Relaxed structures from a DFT study of Na on Y's site in YAl3N4 (Cm)

They can include metastable forms and reference structures, such as a clean host or a free molecule. Learned potentials proposed many of the starting structures, and made any amorphous part.

A periodic cell (Al27N36NaY8), relaxed in HSE06:
72
Lattice="0 -9.8123 0 9.1326 0 5.0285 -8.6343 -4.9061 5.0669" pbc="T T T"
Y 0.05 -6.841 0.167
Y 0.05 -2.964 0.164
N 0.138 -4.903 1.13
N 0.161 -8.993 1.448
N 0.16 -0.817 1.446
Al 1.797 -4.903 2.021
Al 1.913 -8.369 2.133
Al 1.913 -1.441 2.133
Al -1.305 -4.906 2.308
Al -1.371 -11.266 2.47
Al -1.372 -8.36 2.47
N -1.095 -6.608 3.227
N -1.095 -3.205 3.23
N 4.751 -4.908 3.392
N 4.688 -8.175 3.462
N 4.688 -1.642 3.462
N -1.334 -9.813 3.664
N 1.307 -4.904 3.895
N -4.592 -13.056 3.969
N 1.301 -11.402 3.973
N -4.707 -9.81 4.032
N 1.301 -8.218 3.974
N -4.59 -6.564 3.97
Al 6.324 -8.209 4.442
Al 0.451 -6.559 4.404
Al 0.45 -3.25 4.405
Al 6.324 -1.601 4.442
Al -5.565 -11.478 4.486
Al -5.564 -8.143 4.487
Al -5.513 -4.906 4.489
Al 6.41 -4.904 4.46
Al 0.36 -9.811 4.57
Y -2.602 -6.585 4.94
Y -2.604 -3.231 4.941
Y 3.249 -4.906 5.017
Y 3.214 -11.408 5.082
Y 3.214 -8.217 5.082
Y -2.834 -9.815 5.223
N -2.558 -4.909 6.221
N -2.567 -11.533 6.442
N -2.568 -8.097 6.441
N 3.369 -6.553 6.36
N 0.104 -6.538 6.449
N 3.369 -3.26 6.36
N -5.942 -11.515 6.517
N 6.022 -11.405 6.521
N 3.295 -9.813 6.487
N 6.021 -8.218 6.523
N -5.94 -8.105 6.519
N 6.023 -4.905 6.484
N 0.106 -3.275 6.45
N 0.079 -9.812 6.576
N -5.645 -4.905 6.565
Al 5.065 -6.553 7.118
Al -0.889 -4.906 7.058
Al 5.065 -3.258 7.118
Al -0.84 -11.48 7.187
Al 5.012 -9.811 7.188
Al -0.841 -8.144 7.187
Al -4.063 -11.5 7.533
Al -4.063 -8.129 7.533
Al 1.889 -6.51 7.494
Al -3.897 -4.909 7.517
Al 1.889 -3.308 7.495
Al 1.806 -9.815 7.609
N 2.102 -4.91 8.417
N 1.906 -11.501 8.556
N 1.907 -8.129 8.555
N -1.606 -4.905 8.838
N -1.335 -11.485 9.082
N -1.335 -8.136 9.081
Na 0.363 -4.9 9.59

A periodic cell (Al27N36NaY8, charge -2), relaxed in HSE06:
72
Lattice="0 -9.8123 0 9.1326 0 5.0285 -8.6343 -4.9061 5.0669" pbc="T T T"
N 0.137 -4.907 1.287
N 0.156 -8.179 1.355
N 0.156 -1.632 1.353
Al 1.822 -8.219 2.058
Al 1.831 -4.905 2.053
Al 1.821 -1.59 2.056
Al -1.297 -8.206 2.42
Al -1.311 -4.907 2.433
Al -1.297 -1.607 2.418
N 4.719 -8.165 3.434
N -1.217 -6.54 3.437
N 4.709 -4.907 3.432
N -1.218 -3.272 3.435
N 4.716 -1.648 3.433
N -1.219 -9.813 3.472
N 1.285 -4.904 3.939
N 1.295 -11.44 3.976
N -4.629 -9.809 3.961
N 1.294 -8.18 3.976
N -4.635 -6.541 3.969
N -4.636 -3.265 3.97
Al -5.527 -11.446 4.475
Al 0.4 -9.811 4.475
Al -5.525 -8.173 4.475
Al 6.358 -8.212 4.453
Al 0.393 -6.546 4.464
Al -5.591 -4.905 4.488
Al 6.337 -4.904 4.454
Al 0.393 -3.262 4.462
Al 6.356 -1.598 4.454
Y 3.226 -8.178 5.034
Y -2.706 -6.537 5.044
Y 3.209 -4.907 5.041
Y -2.706 -3.276 5.044
Y 3.227 -1.632 5.035
Y -8.612 -11.534 5.063
Y -2.711 -9.813 5.053
Y -8.612 -8.089 5.058
N -2.566 -11.45 6.393
N 3.358 -9.812 6.376
N -2.564 -8.177 6.394
N 3.359 -6.544 6.368
N -2.551 -4.907 6.375
N 3.358 -3.268 6.369
N -5.811 -11.446 6.518
N 0.098 -9.812 6.522
N -5.809 -8.177 6.517
N 6.019 -8.174 6.51
N 0.1 -6.547 6.503
N 6.024 -4.903 6.5
N 0.101 -3.263 6.502
N 6.019 -1.634 6.51
N -5.762 -4.906 6.552
Al -0.86 -11.453 7.146
Al 5.067 -9.81 7.116
Al -0.859 -8.17 7.148
Al 5.059 -6.542 7.124
Al 5.057 -3.266 7.126
Al -0.85 -4.906 7.19
Al -4.046 -11.452 7.509
Al 1.881 -9.812 7.501
Al -4.045 -8.174 7.509
Al 1.878 -6.511 7.515
Al -4.008 -4.906 7.523
Al 1.875 -3.301 7.515
N 2.001 -4.906 8.45
N 2.012 -11.448 8.465
N 2.014 -8.176 8.465
N -1.426 -11.446 9.011
N -1.428 -8.174 9.011
N -1.475 -4.905 8.976
Na 0.472 -4.905 10.05

A periodic cell (Al27N36NaY8, charge -1, net moment 1 μB), relaxed in HSE06:
72
Lattice="0 -9.8123 0 9.1326 0 5.0285 -8.6343 -4.9061 5.0669" pbc="T T T"
Y 0.027 -6.662 0.016
N 0.14 -4.901 1.244
N 0.157 -8.328 1.379
N 0.16 -1.475 1.39
Al 1.829 -4.902 2.048
Al 1.866 -8.25 2.09
Al 1.88 -1.553 2.097
Al -1.353 -11.376 2.445
Al -1.343 -8.238 2.442
Al -1.315 -4.904 2.397
N 4.708 -8.169 3.436
N -1.186 -6.549 3.38
N 4.722 -4.906 3.419
N -1.183 -3.251 3.375
N 4.704 -1.643 3.435
N -1.248 -9.809 3.515
N 1.291 -4.9 3.924
N 1.302 -11.428 3.976
N -4.648 -9.806 3.98
N 1.297 -8.187 3.974
N -4.625 -6.545 3.97
N -4.622 -3.259 3.97
Al 6.345 -8.208 4.44
Al 6.342 -1.598 4.437
Al -5.533 -11.452 4.471
Al 0.391 -9.808 4.502
Al -5.534 -8.165 4.472
Al 0.409 -6.544 4.451
Al -5.573 -4.903 4.481
Al 6.354 -4.905 4.451
Al 0.41 -3.257 4.451
Y 3.224 -8.181 5.044
Y -2.678 -6.547 5.02
Y 3.222 -4.907 5.029
Y -2.674 -3.269 5.02
Y 3.228 -11.436 5.052
Y -2.742 -9.809 5.101
Y -8.606 -8.051 5.081
N -2.555 -4.907 6.336
N -2.571 -11.47 6.401
N 3.344 -9.807 6.401
N -2.568 -8.155 6.404
N 3.361 -6.543 6.365
N 3.361 -3.268 6.366
N -5.845 -11.459 6.515
N 0.095 -9.81 6.527
N -5.846 -8.155 6.518
N 6.018 -8.182 6.51
N 0.101 -6.542 6.484
N 6.025 -4.901 6.493
N 0.1 -3.266 6.484
N 6.015 -1.62 6.508
N -5.74 -4.902 6.553
Al -0.856 -11.457 7.145
Al 5.049 -9.805 7.136
Al -0.853 -8.163 7.146
Al 5.058 -6.54 7.122
Al 5.056 -3.267 7.123
Al -0.861 -4.905 7.153
Al -4.053 -11.462 7.512
Al 1.861 -9.813 7.516
Al -4.052 -8.163 7.513
Al 1.877 -6.507 7.499
Al -3.983 -4.905 7.514
Al 1.876 -3.304 7.5
N 2.019 -4.906 8.44
N 1.983 -11.458 8.479
N 1.982 -8.166 8.479
N -1.503 -4.904 8.942
N -1.4 -11.452 9.018
N -1.401 -8.165 9.02
Na 0.442 -4.903 9.923

A periodic cell (Al27N36NaY8, charge +4), relaxed in HSE06:
72
Lattice="0 -9.8123 0 9.1326 0 5.0285 -8.6343 -4.9061 5.0669" pbc="T T T"
Y 0.086 -2.676 0.068
Y 0.059 -6.473 0.195
N -0.753 -9.946 0.693
N -0.199 -8.784 1.088
N 0.04 -4.539 1.185
Al 1.797 -8.379 1.93
Al 1.756 -4.88 1.96
Al 2.543 -1.649 2.301
Al -1.353 -4.823 2.401
Al -1.466 -8.273 2.544
Al -1.727 -11.43 2.691
N -1.141 -6.564 3.258
N 4.982 -4.932 3.506
N -1.292 -3.228 3.487
N 4.643 -1.659 3.515
N -1.338 -9.862 3.561
N 1.254 -8.281 3.735
N 4.995 -8.307 3.653
N 1.323 -1.639 3.741
N 1.282 -4.928 3.818
N -4.645 -6.569 4.021
N -4.764 -3.315 3.996
N -4.749 -9.904 4.066
N 7.183 -6.605 4.117
Al 0.475 -6.623 4.237
Al 0.446 -3.269 4.28
Al 0.378 -9.84 4.387
Al -5.724 -11.524 4.459
Al -5.538 -8.213 4.516
Al -5.631 -4.98 4.505
Al 6.497 -4.791 4.671
Al 6.232 -1.761 4.703
Y 3.169 -8.228 4.946
Y 3.264 -4.977 4.899
N 7.325 -9.897 4.983
Al 6.33 -8.152 4.956
Y -2.647 -6.581 4.99
Y -2.835 -13.15 5.15
Y 3.093 -11.472 5.202
Y -2.833 -9.896 5.246
N -6.471 -11.564 6.249
N 0.26 -6.663 6.29
N 3.383 -6.591 6.297
N 3.424 -3.4 6.311
N 0.337 -3.326 6.337
N -2.264 -11.572 6.442
N 0.206 -9.794 6.429
N 3.306 -9.768 6.416
N -2.473 -8.156 6.401
N -2.314 -4.988 6.488
Al -0.492 -4.998 6.486
N -5.705 -8.224 6.556
N -5.611 -4.919 6.56
N 6.035 -4.909 6.589
N 5.875 -1.706 6.639
N 5.933 -8.206 6.781
Al -0.49 -11.479 6.975
Al -0.757 -8.174 7.114
Al 5 -6.531 7.194
Al 5.006 -3.372 7.206
Al 4.916 -9.818 7.269
Al 1.841 -9.786 7.541
Al 1.949 -6.573 7.465
Al 2.062 -3.416 7.491
Al -3.855 -8.245 7.597
Al -3.812 -4.91 7.613
Al -3.04 -11.534 8.064
N 1.77 -11.534 8.377
N 1.911 -5.015 8.502
N 1.924 -8.173 8.559
Na 0.026 -13.62 8.8
N -1.312 -8.054 9.092

A periodic cell (Al27N36NaY8, charge +3, net moment 1 μB), relaxed in HSE06:
72
Lattice="0 -9.8123 0 9.1326 0 5.0285 -8.6343 -4.9061 5.0669" pbc="T T T"
Y 0.056 -2.671 0.058
Y 0.05 -6.51 0.211
N -0.832 -10.068 0.839
N 0.048 -4.552 1.149
N -0.21 -8.8 1.171
N 2.149 -6.672 1.196
Al 1.719 -8.409 1.935
Al 1.748 -4.886 1.946
Al 2.549 -1.648 2.32
Al -1.336 -4.784 2.377
Al -1.653 -11.281 2.54
Al -1.445 -8.265 2.543
N -1.135 -6.523 3.254
N -1.233 -3.127 3.371
N 4.973 -4.954 3.5
N 4.632 -1.657 3.476
N -1.347 -9.813 3.629
N 5.003 -8.337 3.644
N 1.252 -8.262 3.778
N 1.283 -4.906 3.811
N 1.355 -1.608 3.784
N -4.634 -6.577 4.011
N -4.723 -3.307 4.008
N 7.298 -3.165 4.023
N -4.771 -9.901 4.067
N 7.202 -6.63 4.072
Al 0.471 -6.597 4.252
Al 0.455 -3.236 4.268
Al 0.369 -9.82 4.444
Al -5.727 -11.537 4.474
Al -5.547 -8.207 4.516
Al -5.599 -4.972 4.504
Al 6.495 -4.804 4.656
Al 6.226 -1.732 4.68
N 7.313 -9.964 4.904
Al 6.374 -8.251 4.928
Y 3.186 -8.225 4.934
Y 3.259 -4.966 4.896
Y -2.639 -6.602 4.971
Y -2.741 -3.314 5.054
Y 3.144 -11.45 5.205
Y -2.854 -9.908 5.252
N 0.238 -6.649 6.319
N 3.385 -6.587 6.281
N 3.419 -3.392 6.308
N -2.283 -11.592 6.44
N 3.282 -9.745 6.427
N -2.481 -8.165 6.405
N -2.353 -4.977 6.421
N 0.309 -3.33 6.356
N 0.184 -9.806 6.482
N 5.831 -11.495 6.629
N -5.711 -8.226 6.563
Al -0.536 -4.991 6.552
N -5.641 -4.923 6.558
N 6.038 -4.899 6.576
N 5.937 -8.2 6.765
Al -0.527 -11.499 7.062
Al -0.772 -8.185 7.131
Al 5.011 -6.536 7.175
Al 5.011 -3.348 7.199
Al 4.907 -9.807 7.267
Al 1.955 -6.576 7.458
Al 2.036 -3.412 7.46
Al 1.828 -9.789 7.561
Al -3.864 -8.254 7.591
Al -3.834 -4.898 7.56
Al -3.056 -11.567 8.06
N 1.773 -11.55 8.392
N 1.983 -5.016 8.468
N 1.92 -8.16 8.563
Na 0.184 -13.736 8.977

A periodic cell (Al27N36NaY8, charge +3, net moment 1 μB), relaxed in DD-RSH-CAM:
72
Lattice="0 -9.8123 0 9.1326 0 5.0285 -8.6343 -4.9061 5.0669" pbc="T T T"
Y 0.25 -3.1 0.202
N 0.155 -4.972 1.23
N 0.171 -8.544 1.388
N 1.006 -9.657 1.545
N 0.529 -1.119 1.484
Al 1.816 -4.986 2.075
Al 1.753 -7.987 2.3
Al -1.294 -4.934 2.389
Al 2.182 -1.831 2.399
Al -1.233 -11.343 2.545
Al -1.383 -8.256 2.52
N 4.058 -1.492 2.892
N -1.09 -3.231 3.309
N -1.193 -6.58 3.396
N 4.762 -4.868 3.432
N 4.735 -8.161 3.483
N -1.187 -9.811 3.556
Al -5.495 -4.925 3.821
N 6.899 -0.077 3.836
N -4.628 -6.569 3.916
N 1.294 -4.94 3.947
N -4.587 -3.3 3.903
N -4.595 -9.845 4
N 1.335 -11.488 4.103
N 1.274 -8.165 4.06
N 7.362 -3.227 4.077
Al -5.512 -11.49 4.422
Al -5.524 -8.219 4.404
Al 6.322 -8.136 4.534
Al 0.377 -6.537 4.517
Al 6.404 -4.893 4.487
Al 0.44 -3.296 4.491
Al 0.422 -9.835 4.594
Al 6.643 -1.667 4.728
Y 3.242 -4.92 5.035
Y -2.638 -3.245 4.974
Y -8.57 -11.628 5.085
Y 3.332 -11.418 5.053
Y 3.232 -8.193 5.082
Y -2.724 -6.538 5.055
Y -2.689 -9.788 5.16
N -2.448 -4.866 6.291
N -2.565 -11.489 6.404
N 3.375 -9.823 6.436
N 3.401 -6.553 6.393
N 3.432 -3.259 6.361
N -5.923 -8.303 6.454
N 6.068 -8.21 6.525
N -2.546 -8.116 6.481
N 0.108 -6.564 6.497
N 6.06 -4.92 6.497
N 0.109 -3.268 6.487
N 6.124 -1.613 6.54
N -5.856 -11.534 6.559
N 0.086 -9.815 6.564
Al -0.767 -4.919 7.044
Al 5.124 -6.585 7.081
Al 5.146 -3.272 7.076
Al -0.858 -11.467 7.161
Al 5.069 -9.804 7.178
Al -0.829 -8.156 7.211
Al -4.11 -8.194 7.425
Al 1.843 -6.57 7.445
Al 1.86 -3.253 7.415
Al -4.001 -11.465 7.548
Al 1.851 -9.831 7.528
Al -3.399 -4.922 7.826
N 1.934 -4.904 8.292
N 1.988 -11.477 8.486
N 1.954 -8.187 8.5
N -1.365 -11.475 9.053
Na 0.33 -4.897 9.698

A periodic cell (Al27N36NaY8, charge +2), relaxed in DD-RSH-CAM:
72
Lattice="0 -9.8123 0 9.1326 0 5.0285 -8.6343 -4.9061 5.0669" pbc="T T T"
Y 0.052 -6.799 0.176
Y 0.053 -3.005 0.173
N 0.132 -4.902 1.13
N 0.203 -10.434 1.595
N 0.205 -9.191 1.594
Al 1.816 -4.904 2.011
Al 2.176 -8.3 2.142
Al 2.174 -1.509 2.142
Al -1.339 -4.905 2.306
Al -1.523 -11.3 2.531
Al -1.522 -8.324 2.528
N -1.124 -6.611 3.219
N -1.125 -3.2 3.222
N 4.769 -4.907 3.418
N 4.642 -8.171 3.463
N 4.642 -1.643 3.464
N -1.378 -9.812 3.654
N 1.276 -8.234 3.848
N 1.276 -1.576 3.848
N 1.296 -4.904 3.86
N -4.711 -9.809 4.008
N -4.592 -6.565 3.957
N 7.305 -6.586 4.024
N -4.594 -3.246 3.956
N 7.305 -3.224 4.023
Al 6.299 -8.199 4.437
Al 0.436 -6.554 4.36
Al 0.435 -3.255 4.362
Al 6.299 -1.612 4.437
Al -5.559 -11.474 4.454
Al 0.339 -9.812 4.541
Al -5.561 -8.148 4.454
Al -5.495 -4.906 4.451
Al 6.411 -4.905 4.478
Y -2.622 -6.575 4.965
Y 3.231 -4.907 5.013
Y -2.624 -3.235 4.966
Y 3.161 -11.421 5.096
Y 3.161 -8.206 5.094
Y -2.863 -9.82 5.241
N -2.528 -4.908 6.239
N -2.544 -8.102 6.449
N 0.121 -6.543 6.43
N 3.351 -6.548 6.364
N 0.124 -3.271 6.433
N 3.351 -3.268 6.365
N -5.908 -11.492 6.492
N -2.542 -11.529 6.452
N 5.999 -11.404 6.509
N 0.098 -9.812 6.547
N 3.276 -9.813 6.471
N 5.997 -8.22 6.511
N -5.907 -8.128 6.494
N -5.578 -4.905 6.533
N 6.016 -4.905 6.487
Al -0.864 -4.907 7.046
Al 5.042 -6.538 7.115
Al 5.042 -3.273 7.115
Al -0.817 -11.483 7.179
Al 4.976 -9.812 7.181
Al -0.821 -8.141 7.178
Al 1.881 -6.506 7.502
Al -3.836 -4.907 7.536
Al 1.882 -3.309 7.503
Al -3.994 -11.474 7.566
Al 1.802 -9.814 7.606
Al -3.994 -8.151 7.567
N 2.07 -4.908 8.458
N 1.892 -11.494 8.568
N 1.891 -8.134 8.566
N -1.623 -4.905 8.853
Na 0.331 -4.9 9.591

A periodic cell (Al27N36NaY8, charge +1, net moment 1 μB), relaxed in DD-RSH-CAM:
72
Lattice="0 -9.8123 0 9.1326 0 5.0285 -8.6343 -4.9061 5.0669" pbc="T T T"
Y 0.048 -6.82 0.171
Y 0.049 -2.982 0.166
N 0.136 -4.901 1.116
N 0.175 -10.512 1.526
N 0.177 -9.114 1.528
Al 1.801 -4.904 2.015
Al 2.016 -8.345 2.127
Al 2.014 -1.467 2.127
Al -1.317 -4.901 2.297
Al -1.444 -11.274 2.491
Al -1.442 -8.346 2.489
N -1.106 -6.61 3.213
N -1.107 -3.196 3.218
N 4.756 -4.905 3.403
N 4.672 -8.172 3.459
N 4.673 -1.637 3.458
N -1.364 -9.81 3.656
N 1.295 -11.4 3.918
N 1.296 -8.223 3.918
N 1.3 -4.906 3.874
N -4.71 -9.812 4.017
N -4.591 -6.567 3.962
N -4.594 -3.244 3.961
Al 6.314 -8.206 4.429
Al 0.445 -6.56 4.376
Al 0.445 -3.252 4.379
Al 6.314 -1.606 4.429
Al -5.567 -11.476 4.466
Al 0.348 -9.812 4.54
Al -5.565 -8.148 4.466
Al -5.503 -4.907 4.461
Al 6.411 -4.905 4.461
Y -2.61 -6.583 4.947
Y -2.614 -3.234 4.949
Y 3.232 -4.906 5.013
Y 3.193 -11.423 5.084
Y 3.193 -8.205 5.083
Y -2.852 -9.814 5.228
N -2.546 -4.909 6.224
N -2.559 -11.529 6.44
N -2.561 -8.099 6.439
N 0.107 -6.541 6.438
N 3.363 -6.549 6.357
N 0.108 -3.274 6.44
N 3.363 -3.265 6.359
N -5.938 -11.513 6.502
N 6.012 -11.402 6.514
N 3.281 -9.813 6.469
N 6.012 -8.221 6.516
N -5.936 -8.108 6.504
N -5.618 -4.906 6.549
N 6.022 -4.905 6.482
N 0.089 -9.812 6.553
Al 5.054 -6.546 7.115
Al -0.882 -4.907 7.051
Al 5.054 -3.264 7.116
Al -0.833 -11.479 7.176
Al 4.987 -9.811 7.179
Al -0.834 -8.146 7.175
Al -4.028 -11.487 7.546
Al -4.03 -8.135 7.546
Al 1.887 -6.506 7.49
Al -3.872 -4.905 7.517
Al 1.887 -3.306 7.492
Al 1.804 -9.812 7.6
N 2.088 -4.907 8.43
N 1.896 -11.496 8.559
N 1.898 -8.128 8.558
N -1.604 -4.906 8.846
N -1.329 -11.488 9.081
N -1.329 -8.134 9.08
Na 0.355 -4.897 9.59

A periodic cell (Al27N36NaY8), relaxed in DD-RSH-CAM:
72
Lattice="0 -9.8123 0 9.1326 0 5.0285 -8.6343 -4.9061 5.0669" pbc="T T T"
Y 0.05 -6.834 0.159
Y 0.05 -2.972 0.156
N 0.135 -4.903 1.137
N 0.158 -0.819 1.45
N 0.159 -8.992 1.451
Al 1.793 -4.903 2.023
Al 1.909 -8.372 2.132
Al 1.909 -1.438 2.132
Al -1.305 -4.906 2.313
Al -1.369 -11.265 2.472
Al -1.37 -8.361 2.472
N -1.098 -6.608 3.235
N -1.098 -3.205 3.237
N 4.751 -4.908 3.397
N 4.694 -8.174 3.462
N 4.695 -1.642 3.462
N -1.329 -9.813 3.662
N 1.305 -4.904 3.895
N -4.595 -13.057 3.969
N 1.301 -11.403 3.973
N -4.706 -9.81 4.028
N 1.302 -8.217 3.973
N -4.592 -6.564 3.97
Al 6.327 -8.21 4.438
Al 0.448 -6.56 4.401
Al 0.447 -3.249 4.402
Al 6.327 -1.599 4.438
Al -5.564 -11.477 4.483
Al -5.564 -8.145 4.483
Al -5.517 -4.906 4.486
Al 6.408 -4.904 4.46
Al 0.361 -9.811 4.565
Y -2.609 -6.584 4.946
Y -2.611 -3.232 4.947
Y 3.246 -4.907 5.019
Y 3.215 -11.41 5.079
Y 3.215 -8.215 5.079
Y -2.832 -9.815 5.215
N -2.558 -4.909 6.228
N -2.568 -11.527 6.439
N -2.568 -8.102 6.438
N 3.369 -6.553 6.359
N 3.369 -3.26 6.359
N -5.944 -11.515 6.518
N 6.021 -11.405 6.525
N 3.297 -9.813 6.479
N 6.02 -8.217 6.527
N -5.942 -8.106 6.52
N 0.103 -6.538 6.453
N 6.023 -4.905 6.49
N 0.104 -3.275 6.455
N 0.08 -9.812 6.575
N -5.647 -4.905 6.571
Al 5.061 -6.553 7.119
Al -0.89 -4.906 7.061
Al 5.061 -3.257 7.119
Al -0.843 -11.479 7.183
Al 5.01 -9.811 7.184
Al -0.844 -8.146 7.183
Al -4.054 -11.499 7.536
Al -4.054 -8.129 7.536
Al 1.894 -6.509 7.495
Al -3.897 -4.909 7.519
Al 1.894 -3.309 7.496
Al 1.812 -9.815 7.602
N 2.102 -4.909 8.416
N 1.912 -11.499 8.553
N 1.913 -8.131 8.553
N -1.602 -4.904 8.84
N -1.336 -11.484 9.077
N -1.336 -8.137 9.077
Na 0.367 -4.901 9.596

A periodic cell (Al27N36NaY8, charge -1, net moment 1 μB), relaxed in DD-RSH-CAM:
72
Lattice="0 -9.8123 0 9.1326 0 5.0285 -8.6343 -4.9061 5.0669" pbc="T T T"
Y 0.024 -6.671 0.019
Y 0.025 -3.141 0.021
N 0.139 -4.91 1.246
N 0.158 -8.326 1.395
N 0.158 -1.483 1.387
Al 1.875 -8.255 2.098
Al 1.826 -4.905 2.052
Al 1.868 -1.557 2.093
Al -1.341 -11.386 2.449
Al -1.312 -4.907 2.405
Al -1.347 -8.243 2.455
N 4.711 -8.17 3.439
N -1.185 -6.554 3.388
N 4.725 -4.907 3.427
N -1.187 -3.26 3.391
N 4.713 -1.645 3.439
N -1.246 -9.815 3.519
N 1.291 -4.905 3.929
N 1.307 -11.43 3.978
N -4.652 -9.81 3.982
N 1.307 -8.192 3.979
N -4.626 -6.545 3.973
N -4.627 -3.262 3.973
Al 6.346 -8.212 4.439
Al 0.411 -6.551 4.449
Al 0.41 -3.259 4.449
Al 6.348 -1.597 4.44
Al -5.534 -11.456 4.473
Al 0.393 -9.812 4.497
Al -5.534 -8.166 4.474
Al -5.576 -4.905 4.483
Al 6.356 -4.904 4.451
Y -2.681 -6.547 5.021
Y 3.219 -4.905 5.032
Y -2.683 -3.268 5.022
Y 3.231 -11.44 5.051
Y -2.745 -9.814 5.096
Y 3.23 -8.185 5.053
N -2.554 -4.908 6.341
N -2.569 -11.469 6.404
N 3.343 -9.813 6.404
N -2.569 -8.158 6.402
N 3.362 -6.543 6.369
N 3.362 -3.269 6.37
N -5.844 -11.462 6.524
N 0.093 -9.811 6.528
N -5.842 -8.163 6.524
N 6.018 -8.187 6.52
N 0.099 -6.544 6.489
N 6.024 -4.905 6.5
N 0.099 -3.266 6.49
N 6.019 -1.622 6.519
N -5.74 -4.906 6.565
Al -0.858 -11.457 7.147
Al 5.045 -9.812 7.14
Al -0.859 -8.166 7.147
Al 5.056 -6.543 7.128
Al 5.056 -3.267 7.128
Al -0.863 -4.905 7.159
Al -4.044 -11.462 7.518
Al 1.864 -9.812 7.52
Al -4.044 -8.165 7.518
Al 1.882 -6.508 7.505
Al -3.98 -4.908 7.518
Al 1.882 -3.305 7.505
N 2.024 -4.906 8.441
N 1.983 -11.457 8.487
N 1.984 -8.168 8.486
N -1.499 -4.903 8.946
N -1.398 -11.454 9.022
N -1.398 -8.165 9.022
Na 0.448 -4.904 9.928

A periodic cell (Al27N36NaY8, charge -2), relaxed in DD-RSH-CAM:
72
Lattice="0 -9.8123 0 9.1326 0 5.0285 -8.6343 -4.9061 5.0669" pbc="T T T"
N 0.137 -4.907 1.288
N 0.155 -8.177 1.356
N 0.154 -1.634 1.353
Al 1.817 -8.219 2.058
Al 1.828 -4.905 2.053
Al 1.816 -1.59 2.055
Al -1.293 -8.206 2.422
Al -1.308 -4.907 2.435
Al -1.294 -1.607 2.42
N 4.72 -8.165 3.434
N -1.214 -6.54 3.439
N 4.713 -4.907 3.433
N -1.214 -3.273 3.438
N 4.718 -1.648 3.433
N -1.215 -9.813 3.474
N 1.286 -4.904 3.939
N 1.295 -11.44 3.976
N -4.628 -9.809 3.96
N 1.293 -8.18 3.976
N -4.634 -6.543 3.967
N -4.636 -3.263 3.968
Al 6.357 -8.212 4.449
Al 6.354 -1.597 4.449
Al -5.527 -11.445 4.472
Al 0.4 -9.811 4.474
Al -5.525 -8.174 4.472
Al 0.393 -6.546 4.463
Al -5.59 -4.905 4.485
Al 6.337 -4.904 4.452
Al 0.393 -3.262 4.46
Y 3.226 -8.178 5.034
Y -2.706 -6.537 5.044
Y 3.21 -4.908 5.041
Y -2.706 -3.277 5.043
Y 3.227 -1.632 5.035
Y -8.613 -11.535 5.064
Y -2.709 -9.814 5.052
Y -8.612 -8.088 5.059
N -2.567 -11.449 6.391
N 3.357 -9.812 6.374
N -2.565 -8.178 6.391
N 3.358 -6.544 6.365
N -2.555 -4.907 6.374
N 3.356 -3.268 6.366
N -5.811 -11.446 6.521
N 0.097 -9.812 6.527
N -5.81 -8.177 6.52
N 6.018 -8.174 6.513
N 0.098 -6.547 6.508
N 6.024 -4.903 6.504
N 0.099 -3.263 6.506
N 6.018 -1.633 6.513
N -5.765 -4.906 6.555
Al -0.864 -11.453 7.146
Al 5.064 -9.809 7.115
Al -0.863 -8.17 7.147
Al 5.055 -6.542 7.123
Al 5.053 -3.266 7.124
Al -0.856 -4.906 7.189
Al -4.042 -11.452 7.509
Al 1.886 -9.812 7.503
Al -4.041 -8.174 7.509
Al 1.883 -6.511 7.516
Al -4.007 -4.906 7.523
Al 1.88 -3.301 7.516
N 2.007 -4.906 8.448
N 2.014 -11.448 8.467
N 2.017 -8.176 8.467
N -1.427 -11.447 9.01
N -1.428 -8.173 9.011
N -1.478 -4.905 8.974
Na 0.472 -4.905 10.05

A periodic cell (Al27N36NaY8, charge -1, net moment 1 μB), relaxed in DD-RSH-CAM:
72
Lattice="0 -9.8123 0 9.1326 0 5.0285 -8.6343 -4.9061 5.0669" pbc="T T T"
N 0.138 -4.864 1.246
N 0.144 -8.253 1.342
N 0.167 -1.548 1.44
Al 1.827 -4.905 2.046
Al 1.805 -8.226 2.059
Al 1.935 -1.567 2.126
Al -1.303 -8.201 2.418
Al -1.313 -4.9 2.403
Al -1.397 -11.371 2.468
N 4.725 -8.169 3.434
N -1.206 -6.518 3.416
N 4.721 -4.908 3.423
N -1.173 -3.233 3.373
N 4.701 -1.647 3.432
N -1.233 -9.801 3.494
N 1.289 -4.896 3.924
N 1.327 -11.43 3.983
N -4.646 -9.805 3.975
N 1.289 -8.18 3.97
N -4.64 -6.545 3.966
N -4.618 -3.271 3.976
Al 6.357 -8.211 4.442
Al 0.398 -6.541 4.444
Al 6.345 -4.915 4.444
Al 0.417 -3.254 4.45
Al 6.341 -1.599 4.421
Al -5.528 -11.455 4.472
Al 0.4 -9.804 4.486
Al -5.534 -8.168 4.468
Al -5.581 -4.905 4.476
Y 3.22 -8.182 5.026
Y -2.702 -6.546 5.024
Y 3.215 -4.909 5.026
Y -2.669 -3.275 5.018
Y -8.607 -11.549 5.08
Y 3.245 -11.445 5.07
Y -2.734 -9.812 5.077
N -2.558 -4.909 6.349
N -2.57 -11.468 6.385
N 3.349 -9.798 6.391
N -2.569 -8.166 6.396
N 3.357 -6.549 6.36
N 3.36 -3.285 6.377
N -5.83 -11.443 6.514
N 0.094 -9.815 6.521
N -5.843 -8.156 6.524
N 6.017 -8.178 6.519
N 0.096 -6.545 6.492
N 6.026 -4.902 6.496
N 0.094 -3.27 6.488
N 6.011 -1.62 6.518
N -5.761 -4.902 6.567
Al -0.863 -11.459 7.143
Al 5.048 -9.789 7.134
Al -0.858 -8.167 7.129
Al 5.054 -6.546 7.12
Al 5.053 -3.277 7.13
Al -0.863 -4.912 7.164
Al -4.043 -11.463 7.506
Al 1.872 -9.822 7.506
Al -4.036 -8.173 7.515
Al 1.881 -6.512 7.499
Al -3.993 -4.899 7.515
Al 1.88 -3.313 7.516
N 2.004 -11.461 8.47
N 1.984 -8.178 8.479
N 2.008 -4.921 8.455
N -1.408 -11.454 9.011
N -1.409 -8.173 9.008
N -1.485 -4.915 8.958
Na 0.452 -4.91 9.98
Y 0.511 -8.06 10.071
